Relaxed point defects in Ca2NiSi3 (P6/mmm)

Each is one defect in a periodic cell, named by the atoms that it adds and removes. Nearby atoms may have rearranged, and its site needn't be the most stable one. Unless it was free, the lattice is the bulk crystal's, which may come from another functional.

One Ca vacancy (Ca23Ni12Si36), relaxed in r2SCAN:
71
Lattice="3.9924 -6.9151 8.5742 -7.9848 0 8.5742 -3.9924 -6.9151 -8.5742" pbc="T T T"
Ca -3.992 -6.915 -4.269
Ca -1.996 -3.458 -4.287
Si -3.991 -9.288 -2.129
Si -6.049 -8.1 -2.129
Si -1.938 -8.103 -2.129
Si -6.049 -5.73 -2.129
Si -1.938 -5.727 -2.129
Si -3.991 -4.542 -2.129
Ca -1.977 -10.406 0.002
Ca -8.024 -6.915 0.002
Ca -3.992 -6.915 0.005
Ca 0 -6.915 0
Ca -5.989 -3.458 0
Ca -1.977 -3.424 0.002
Ni -3.983 -11.53 2.14
Si -3.99 -9.289 2.141
Ni -7.994 -9.214 2.14
Ni -0.001 -9.231 2.14
Si -6.049 -8.1 2.141
Si -1.938 -8.104 2.141
Si -6.049 -5.73 2.141
Si -1.938 -5.727 2.141
Ni -7.994 -4.616 2.14
Ni -0.001 -4.599 2.14
Si -3.99 -4.542 2.141
Ni -3.983 -2.3 2.14
Si -2.039 -12.653 2.168
Si 0 -11.475 2.168
Si -9.938 -8.092 2.168
Si -9.938 -5.738 2.168
Si 0 -2.355 2.168
Si -2.039 -1.178 2.168
Ca -5.989 -10.373 4.278
Ca -1.996 -10.373 4.296
Ca -7.985 -6.915 4.296
Ca -3.992 -6.915 4.287
Ca 0 -6.915 4.278
Ca -5.989 -3.458 4.278
Ca -1.996 -3.458 4.296
Ca 1.996 -3.458 4.287
Ca -3.992 0 4.287
Si -5.945 -12.653 6.406
Si -7.985 -11.475 6.406
Ni -4.002 -11.53 6.434
Si -3.994 -9.289 6.433
Ni -7.984 -9.231 6.434
Ni 0.009 -9.214 6.434
Si -6.047 -8.104 6.433
Si -1.936 -8.1 6.433
Si 1.953 -8.092 6.406
Si -6.047 -5.727 6.433
Si -1.936 -5.73 6.433
Si 1.953 -5.738 6.406
Ni -7.984 -4.599 6.434
Ni 0.009 -4.616 6.434
Si -3.994 -4.542 6.433
Si -7.985 -2.355 6.406
Ni -4.002 -2.3 6.434
Si -5.945 -1.178 6.406
Ca -6.008 -10.406 8.572
Ca -3.992 -6.915 8.569
Ca 0.039 -6.915 8.572
Ca -1.996 -3.458 8.574
Ca -6.008 -3.424 8.572
Si -3.994 -9.288 10.704
Si -6.047 -8.103 10.704
Si -1.936 -8.1 10.704
Si -6.047 -5.727 10.704
Si -1.936 -5.73 10.704
Si -3.994 -4.542 10.704
Ca -3.992 -6.915 12.843

One Ni vacancy (Ca24Ni11Si36), relaxed in r2SCAN:
71
Lattice="3.9924 -6.9151 8.5742 -7.9848 0 8.5742 -3.9924 -6.9151 -8.5742" pbc="T T T"
Ca -1.993 -10.371 -4.274
Ca -3.99 -6.926 -4.29
Si -6.046 -5.726 -2.155
Si -3.992 -4.54 -2.175
Si -3.989 -9.288 -2.132
Si -6.045 -8.1 -2.144
Si -1.935 -8.102 -2.112
Si -1.935 -5.727 -2.144
Ca -1.991 -10.372 0.034
Ca -7.983 -6.916 -0.004
Ca -4 -6.907 0.003
Ca -0.002 -6.92 0.034
Ca -1.999 -3.456 -0.014
Ca -0.003 -0.011 0.003
Si -2.059 -12.671 2.144
Si 0 -11.561 2.144
Ni -3.986 -11.521 2.144
Si -4.018 -9.278 2.143
Si -9.916 -8.118 2.148
Si -6.065 -8.098 2.148
Si -2.027 -8.05 2.144
Si -9.918 -5.756 2.143
Si -6.051 -5.727 2.144
Si -1.959 -5.711 2.144
Ni -7.991 -4.606 2.144
Ni 0 -4.618 2.144
Si -4.004 -4.529 2.139
Si 0 -2.377 2.144
Ni -3.992 -2.305 2.136
Si -2.061 -1.203 2.139
Ni -7.985 -9.22 2.151
Ca -5.992 -10.371 4.301
Ca -1.993 -10.369 4.253
Ca -7.985 -6.919 4.301
Ca -4.003 -6.912 4.284
Ca 0.002 -6.92 4.253
Ca -5.987 -3.459 4.291
Ca -1.996 -3.455 4.291
Ca -3.995 -0.001 4.291
Si -5.932 -12.641 6.442
Ni -3.992 -11.526 6.431
Si -3.992 -9.29 6.431
Ni 0 -9.22 6.389
Si -1.935 -8.103 6.399
Si 1.935 -8.102 6.399
Si -6.049 -5.731 6.442
Si -1.936 -5.731 6.419
Si 1.935 -5.727 6.431
Ni -7.984 -4.61 6.431
Ni -0.001 -4.61 6.431
Si -3.992 -4.545 6.431
Si -7.988 -2.373 6.419
Ni -3.992 -2.305 6.431
Si -5.932 -1.185 6.431
Si -7.985 -11.455 6.462
Ni -7.985 -9.22 6.473
Si -6.049 -8.103 6.462
Ca -5.992 -10.369 8.609
Ca -1.993 -10.371 8.561
Ca -3.982 -6.912 8.577
Ca 0 -6.919 8.561
Ca -5.989 -3.455 8.57
Ca -1.998 -3.459 8.57
Si -3.967 -9.278 10.718
Si -1.92 -8.098 10.713
Si -5.958 -8.05 10.718
Si -6.026 -5.711 10.717
Si -1.934 -5.727 10.718
Si -3.981 -4.529 10.722
Ca -5.993 -10.372 12.827
Ca -3.984 -6.907 12.859

One Si vacancy (Ca24Ni12Si35), relaxed in r2SCAN:
71
Lattice="3.9924 -6.9151 8.5742 -7.9848 0 8.5742 -3.9924 -6.9151 -8.5742" pbc="T T T"
Ca -3.992 -6.92 -8.549
Ca -7.979 -6.92 -4.281
Ca -3.993 -6.92 -4.312
Si -3.991 -4.547 -2.185
Si -3.992 -9.293 -2.128
Si -6.046 -8.105 -2.145
Si -1.94 -8.11 -2.121
Si -6.049 -5.735 -2.149
Si -1.937 -5.738 -2.143
Ca -2.014 -10.389 0.029
Ca -7.99 -6.92 -0.006
Ca -4.01 -6.907 -0.012
Ca -0.001 -6.92 0.015
Ca -1.994 -3.466 -0.009
Si -2.076 -12.674 2.142
Ni -3.98 -11.521 2.146
Si -4.042 -9.278 2.143
Ni -7.998 -9.227 2.146
Ni 0 -8.999 2.144
Si -9.938 -8.096 2.146
Si -6.074 -8.089 2.147
Si -2.011 -8.102 2.144
Si -9.902 -5.759 2.145
Si -6.057 -5.72 2.143
Si -1.938 -5.735 2.141
Ni -7.998 -4.605 2.141
Si -3.992 -4.55 2.139
Ni 0 -4.618 2.144
Si 0 -2.382 2.144
Ni -3.979 -2.312 2.142
Si -2.039 -1.18 2.141
Ca -6.002 -10.372 4.304
Ca -2.014 -10.386 4.259
Ca -7.992 -6.926 4.303
Ca -4.011 -6.911 4.294
Ca 0.001 -6.92 4.272
Ca -9.964 -3.473 4.258
Ca -5.981 -3.46 4.293
Ca -1.989 -3.467 4.286
Ca 1.994 -3.466 4.296
Si -5.928 -12.65 6.436
Ni -3.992 -11.528 6.431
Si -3.992 -9.292 6.431
Ni 0.002 -9.23 6.365
Si -1.936 -8.108 6.408
Si 1.94 -8.11 6.408
Si -6.049 -5.736 6.437
Si -1.936 -5.736 6.425
Si 1.937 -5.738 6.43
Ni -7.987 -4.615 6.437
Ni 0.002 -4.615 6.425
Si -3.992 -4.549 6.431
Si -7.985 -2.378 6.415
Ni -3.992 -2.311 6.431
Si -5.931 -1.19 6.432
Si -7.986 -11.462 6.472
Ni -7.987 -9.23 6.497
Si -6.048 -8.108 6.453
Ca -5.971 -10.386 8.603
Ca -1.983 -10.372 8.557
Ca -3.974 -6.911 8.567
Ca 0.007 -6.926 8.558
Ca -5.996 -3.467 8.575
Ca -2.004 -3.46 8.568
Si -3.943 -9.278 10.719
Si -5.974 -8.102 10.717
Si -1.911 -8.089 10.714
Si -6.047 -5.735 10.72
Si -1.928 -5.72 10.718
Si -3.993 -4.55 10.722
Ca -3.975 -6.907 12.873
